Relaxed surfaces of CaMnSiO5 (C2/c)

Miller indices refer to the conventional cell with roughly a = 6.5 Å, b = 8.6 Å, c = 6.8 Å, beta = 113.8°. A slab's termination, or an adsorbate's site, needn't be the most stable one. Unless it was free, the lattice is the bulk crystal's, which may come from another functional.

A (100) slab (8 Ca, 8 Mn, 40 O and 8 Si atoms), relaxed in r2SCAN:
64
Lattice="6.8624 0 0 0 8.5519 0 0 0 26.1119" pbc="T T F"
O 4.304 0.644 7.665
O 0.873 7.907 7.664
O 6.42 2.448 8.112
O 2.99 6.104 8.112
Ca 1.918 1.326 8.407
O 1.773 3.72 8.389
O 5.204 4.832 8.39
Ca 5.349 7.225 8.407
Si 5.096 1.608 8.654
Si 1.664 6.943 8.654
Mn 0.002 4.111 8.763
Mn 3.433 4.441 8.764
O 3.985 2.667 9.262
O 0.553 5.884 9.262
O 5.745 0.604 9.799
O 2.314 7.947 9.799
O 6.606 3.69 10.5
O 3.175 4.861 10.5
O 1.595 1.758 10.892
O 5.026 6.794 10.892
Mn 5.516 0.002 11.541
Mn 2.085 8.55 11.541
O 3.801 0.587 11.597
Si 0.414 2.63 11.593
Ca 3.801 2.826 11.609
Ca 0.37 5.726 11.608
Si 3.845 5.922 11.593
O 0.37 7.965 11.597
O 6.034 1.757 12.183
O 2.603 6.795 12.183
O 1.046 3.65 12.691
O 4.477 4.902 12.691
O 1.833 0.626 13.421
O 5.264 7.926 13.421
O 3.708 2.52 13.929
O 0.276 6.032 13.929
Ca 5.94 1.45 14.504
Si 2.465 1.646 14.519
O 5.94 3.69 14.515
O 2.509 4.862 14.515
Si 5.896 6.906 14.519
Ca 2.509 7.102 14.503
Mn 0.794 4.278 14.571
Mn 4.226 4.274 14.571
O 1.284 2.518 15.219
O 4.716 6.034 15.22
O 3.136 0.585 15.612
O 6.567 7.966 15.612
O 3.997 3.671 16.313
O 0.565 4.88 16.313
O 2.326 6.943 16.85
O 5.757 1.608 16.85
Mn 2.877 0.165 17.348
Mn 6.309 8.387 17.348
Si 4.646 2.667 17.458
Si 1.215 5.884 17.458
O 1.106 0.556 17.722
Ca 0.961 2.949 17.705
Ca 4.392 5.602 17.705
O 4.537 7.996 17.723
O 3.321 1.828 17.999
O 6.753 6.724 18
O 5.437 3.631 18.448
O 2.006 4.92 18.447
